Relaxed structures: P63/mmc LaSeF(10-14) on I-42m Cu2CdSiTe4(001)

2 cells of LaSeF(10-14) on 4 of Cu2CdSiTe4(001), with [1-210] along [110]; the film is strained by +3.6% and +2.9% in the plane and −2.4% along its normal. The learned potential PET-MAD placed the film on the substrate, for up to three pairs of terminations. DFT then relaxed up to 6 Å on each side of the interface, with the rest of the substrate held and the rest of the film rigid, and the same atoms of each slab alone.

The interface (16 Cd, 32 Cu, 44 F, 44 La, 44 Se, 16 Si and 64 Te atoms), relaxed in r2SCAN+rVV10:
260
Lattice="6.1193 6.1193 0 -12.2386 12.2386 0 0 0 56" pbc="T T F"
Te -1.181 1.543 6.59
Te 1.202 4.6 6.587
Cu -3.065 6.152 6.583
Cu 3.054 6.151 6.583
Te -7.3 7.663 6.59
Te -1.181 7.663 6.59
Te -4.917 10.719 6.587
Te 1.202 10.719 6.587
Cu -9.184 12.271 6.583
Cu -3.065 12.271 6.583
Te -7.3 13.782 6.59
Te -4.917 16.838 6.587
Cd 3.054 3.055 8.127
Cd -3.066 9.174 8.127
Cd 3.054 9.174 8.127
Cd -3.066 15.294 8.127
Si -0.002 0.001 8.223
Si -6.122 6.121 8.223
Si -0.002 6.121 8.223
Si -6.122 12.24 8.223
Te -1.428 4.713 9.791
Te 4.691 4.713 9.791
Te -4.696 7.525 9.796
Te 1.423 7.525 9.796
Te -7.547 10.832 9.791
Te -1.428 10.832 9.791
Te -10.816 13.644 9.796
Te -4.696 13.644 9.796
Cu 0 3.06 11.145
Cu -3.06 6.119 11.145
Cu 3.06 6.119 11.145
Cu -6.119 9.179 11.145
Cu 0 9.179 11.145
Cu -9.179 12.239 11.145
Cu -3.06 12.239 11.145
Cu -6.119 15.298 11.145
Te -1.655 1.655 12.501
Te -4.465 4.465 12.501
Te 1.655 4.465 12.501
Te -7.774 7.774 12.501
Te -1.655 7.774 12.501
Te -10.584 10.584 12.501
Te -4.465 10.584 12.501
Te -7.774 13.893 12.501
Cd 0 0 14.092
Si -3.06 3.06 14.092
Si 3.06 3.06 14.092
Cd -6.119 6.119 14.092
Cd 0 6.119 14.092
Si -9.179 9.179 14.092
Si -3.06 9.179 14.092
Cd -6.119 12.239 14.092
Te 1.655 1.655 15.683
Te -1.655 4.465 15.683
Te 4.465 4.465 15.683
Te -4.465 7.774 15.683
Te 1.655 7.774 15.683
Te -7.774 10.584 15.683
Te -1.655 10.584 15.683
Te -4.465 13.893 15.683
Cu 0 3.06 17.039
Cu -3.06 6.119 17.039
Cu 3.06 6.119 17.039
Cu -6.119 9.179 17.039
Cu 0 9.179 17.039
Cu -9.179 12.239 17.039
Cu -3.06 12.239 17.039
Cu -6.119 15.298 17.039
Te -1.405 1.405 18.395
Te -4.714 4.714 18.395
Te 1.405 4.714 18.395
Te -7.524 7.524 18.395
Te -1.405 7.524 18.395
Te -10.834 10.834 18.395
Te -4.714 10.834 18.395
Te -7.524 13.643 18.395
Si 0 0 19.986
Cd -3.06 3.06 19.986
Cd 3.06 3.06 19.986
Si -6.119 6.119 19.986
Si 0 6.119 19.986
Cd -9.179 9.179 19.986
Cd -3.06 9.179 19.986
Si -6.119 12.239 19.986
Te 1.405 1.405 21.577
Te -1.405 4.714 21.577
Te 4.714 4.714 21.577
Te -4.714 7.524 21.577
Te 1.405 7.524 21.577
Te -7.524 10.834 21.577
Te -1.405 10.834 21.577
Te -4.714 13.643 21.577
Cu 0 3.06 22.933
Cu -3.06 6.119 22.933
Cu 3.06 6.119 22.933
Cu -6.119 9.179 22.933
Cu 0 9.179 22.933
Cu -9.179 12.239 22.933
Cu -3.06 12.239 22.933
Cu -6.119 15.298 22.933
Te -1.577 1.584 24.263
Te 1.703 4.406 24.272
Te -4.492 4.497 24.26
Te -7.752 7.774 24.274
Te -1.715 7.837 24.255
Te -4.526 10.645 24.306
Te -7.753 13.887 24.349
Te -4.489 16.718 24.291
Si -3.032 3.035 25.732
Cd 0.062 6.11 25.738
Si -9.123 9.229 25.866
Si -3.136 9.225 25.89
Cd -6.151 6.16 25.964
Si -9.189 15.253 25.96
Cd -6.084 18.321 26.002
Cd -6.028 12.336 26.072
Cu -0.199 8.768 26.345
Te -1.653 4.491 27.218
Te 1.878 7.642 27.337
Te -7.9 10.747 27.45
Te -4.423 7.765 27.524
Te -1.663 10.513 27.493
Te 4.321 4.541 27.629
Te -10.508 13.81 27.647
Te -4.1 13.809 27.589
Cu -6.007 15.291 27.708
Cu -6.187 9.226 28.484
Cu -0.063 3.014 28.563
F -1.294 7.164 29.176
F 1.347 10.632 29.254
La -2.895 5.667 30.108
La 0.228 8.691 30.115
Se -0.784 3.457 30.712
Se 2.298 6.51 30.699
Se -6.72 9.346 30.726
Se -3.62 12.38 30.692
F -4.488 7.184 30.846
F -1.361 10.246 30.867
La -7.704 16.515 31.347
F 5.384 6.504 31.413
La -10.728 13.445 31.358
F 2.296 3.455 31.461
La -3.87 9.626 31.743
La -0.824 12.628 31.745
Se -7.742 13.508 32.178
Se -4.687 16.559 32.176
Se -1.5 7.288 32.343
Se 1.603 10.313 32.368
La 0.74 5.062 32.877
La 3.763 8.074 32.882
F -5.399 11.108 32.944
F -2.308 14.178 32.939
La -4.595 13.399 33.318
La -7.666 10.34 33.394
F -1.538 4.256 33.493
F 1.497 7.319 33.559
Se -5.317 8.005 34.043
Se -2.262 11.068 34.047
Se 0.747 1.949 34.051
Se 3.806 5.02 34.053
F -9.191 11.89 34.575
F -6.137 14.956 34.572
La -3.063 5.772 34.678
La -0.018 8.844 34.688
F -2.305 8.066 35.249
F 0.754 11.127 35.243
La -8.385 14.151 35.223
La -5.333 17.206 35.22
Se -0.012 5.772 35.804
Se 3.048 8.832 35.804
Se -6.134 11.896 35.805
Se -3.075 14.956 35.805
F 2.273 3.487 36.379
F 5.332 6.547 36.379
La -3.85 9.612 36.385
La -0.79 12.671 36.385
La -0.032 2.733 36.965
La 3.028 5.793 36.965
F -6.157 8.859 36.967
F -3.098 11.919 36.967
Se -3.866 6.567 37.547
Se -0.806 9.627 37.547
Se -9.989 12.691 37.548
Se -6.929 15.75 37.548
F -1.582 4.282 38.122
F 1.478 7.341 38.122
La -7.704 10.406 38.128
La -4.645 13.466 38.128
La -0.827 6.587 38.708
La 2.233 9.647 38.708
F -6.952 12.714 38.71
F -3.892 15.773 38.71
Se 1.455 4.306 39.292
Se 4.515 7.366 39.292
Se -4.661 10.421 39.29
Se -1.601 13.481 39.29
F -2.376 8.136 39.865
F 0.683 11.196 39.865
La -8.499 14.26 39.871
La -5.439 17.32 39.871
La -4.681 7.382 40.451
La -1.621 10.442 40.451
F -10.806 13.508 40.453
F -7.747 16.568 40.453
Se -2.399 5.101 41.035
Se 0.661 8.161 41.035
Se -8.515 11.216 41.033
Se -5.455 14.275 41.033
La -0.115 2.816 41.615
La 2.945 5.876 41.615
F -6.231 8.931 41.608
F -3.171 11.99 41.608
F 0.638 5.124 42.196
F 3.697 8.183 42.196
La -5.475 11.236 42.194
La -2.416 14.296 42.194
Se -3.193 8.955 42.778
Se -0.134 12.015 42.778
Se -9.309 15.07 42.776
Se -6.25 18.13 42.776
La -0.909 6.671 43.358
La 2.15 9.73 43.358
F -7.025 12.785 43.352
F -3.965 15.845 43.352
La -9.289 11.992 43.913
La -6.23 15.052 43.913
F -3.152 5.856 43.992
F -0.092 8.916 43.992
Se -0.862 3.553 44.508
Se 2.198 6.613 44.508
Se -7.076 9.779 44.58
Se -4.017 12.838 44.58
F -10.808 13.507 45.063
F -7.748 16.566 45.063
La -4.747 7.461 45.186
La -1.688 10.521 45.186
F -3.946 9.722 45.576
F -0.886 12.782 45.576
La 2.227 3.535 45.788
La 5.286 6.594 45.788
Se -7.824 13.582 46.273
Se -4.764 16.641 46.273
Se -1.584 7.344 46.357
Se 1.476 10.403 46.357
La -5.316 11.095 46.999
La -2.256 14.154 46.999
La -1.689 4.389 47.081
F 0.579 5.176 47.089
La 1.371 7.448 47.081
F 3.639 8.235 47.089
Se -5.554 8.27 47.861
Se -2.495 11.329 47.861
Se 0.594 2.1 47.963
Se 3.654 5.159 47.963
F -7.906 10.596 47.995
F -4.847 13.656 47.995
La -9.518 12.216 48.437
La -6.459 15.276 48.437
F -7.868 13.624 49.458
F -4.808 16.684 49.458

The strained slab of P63/mmc LaSeF(10-14) alone (44 F, 44 La and 44 Se atoms), relaxed in r2SCAN+rVV10:
132
Lattice="6.1193 6.1193 0 -12.2386 12.2386 0 0 0 33.6" pbc="T T F"
F -1.368 7.162 6.625
F 1.695 10.219 6.624
La -2.79 5.524 7.645
La 0.27 8.585 7.646
Se -0.7 3.432 8.132
Se 2.36 6.492 8.132
F -4.389 7.112 8.12
F -1.315 10.187 8.121
Se -6.64 9.372 8.19
Se -3.581 12.431 8.19
F 2.33 3.463 9.02
F 5.39 6.521 9.019
La -10.727 13.46 9.003
La -7.667 16.519 9.003
La -3.877 9.668 9.166
La -0.814 12.724 9.164
Se -7.726 13.518 9.71
Se -4.666 16.577 9.71
Se -1.477 7.27 9.827
Se 1.587 10.327 9.829
La 0.73 5.063 10.342
La 3.789 8.122 10.342
F -5.334 11.126 10.467
F -2.274 14.184 10.466
La -7.593 10.324 10.832
La -4.532 13.385 10.832
F -1.545 4.279 11.01
F 1.514 7.337 11.01
Se -5.264 7.997 11.531
Se -2.205 11.056 11.531
Se 0.751 1.981 11.603
Se 3.81 5.041 11.604
F -9.17 11.902 12.081
F -6.11 14.962 12.081
La -3.053 5.785 12.19
La 0.007 8.845 12.19
F -2.267 8.059 12.755
F 0.792 11.119 12.754
La -8.338 14.13 12.755
La -5.278 17.19 12.755
Se 0.02 5.771 13.314
Se 3.079 8.831 13.314
Se -6.103 11.895 13.316
Se -3.043 14.955 13.316
F 2.304 3.486 13.889
F 5.364 6.546 13.889
La -3.819 9.611 13.896
La -0.759 12.67 13.896
La 0 2.732 14.475
La 3.059 5.792 14.475
F -6.126 8.858 14.477
F -3.066 11.918 14.477
Se -3.834 6.566 15.057
Se -0.775 9.625 15.057
Se -9.957 12.69 15.059
Se -6.897 15.749 15.059
F -1.55 4.281 15.633
F 1.51 7.34 15.633
La -7.673 10.405 15.639
La -4.613 13.465 15.639
La -0.795 6.586 16.218
La 2.265 9.646 16.218
F -6.92 12.712 16.221
F -3.861 15.772 16.221
Se 1.487 4.305 16.802
Se 4.547 7.365 16.802
Se -4.629 10.42 16.801
Se -1.569 13.48 16.801
F -2.345 8.135 17.376
F 0.715 11.194 17.376
La -8.467 14.259 17.382
La -5.408 17.319 17.382
La -4.649 7.381 17.961
La -1.59 10.44 17.961
F -10.775 13.507 17.964
F -7.715 16.567 17.964
Se -2.367 5.1 18.545
Se 0.692 8.16 18.545
Se -8.483 11.215 18.544
Se -5.424 14.274 18.544
La -0.083 2.815 19.125
La 2.977 5.875 19.125
F -6.199 8.93 19.119
F -3.139 11.989 19.119
F 0.669 5.123 19.707
F 3.729 8.182 19.707
La -5.444 11.235 19.704
La -2.384 14.295 19.704
Se -3.162 8.954 20.288
Se -0.102 12.014 20.288
Se -9.278 15.069 20.287
Se -6.218 18.128 20.287
La -0.878 6.67 20.868
La 2.182 9.729 20.868
F -6.993 12.784 20.862
F -3.934 15.843 20.862
La -9.258 11.991 21.424
La -6.198 15.05 21.424
F -3.12 5.855 21.503
F -0.061 8.915 21.503
Se -0.83 3.552 22.018
Se 2.23 6.612 22.018
Se -7.045 9.778 22.091
Se -3.985 12.837 22.091
F -10.776 13.505 22.574
F -7.716 16.565 22.574
La -4.716 7.46 22.697
La -1.656 10.52 22.697
F -3.914 9.721 23.086
F -0.854 12.781 23.086
La 2.258 3.534 23.298
La 5.318 6.593 23.298
Se -7.792 13.58 23.783
Se -4.732 16.64 23.783
Se -1.552 7.342 23.868
Se 1.507 10.402 23.868
La -5.284 11.093 24.51
La -2.224 14.153 24.51
La -1.657 4.388 24.591
F 0.611 5.174 24.599
La 1.402 7.447 24.591
F 3.67 8.234 24.599
Se -5.523 8.268 25.372
Se -2.463 11.328 25.372
Se 0.626 2.098 25.474
Se 3.686 5.158 25.474
F -7.875 10.595 25.506
F -4.815 13.655 25.506
La -9.487 12.215 25.947
La -6.427 15.275 25.947
F -7.836 13.623 26.968
F -4.777 16.683 26.968
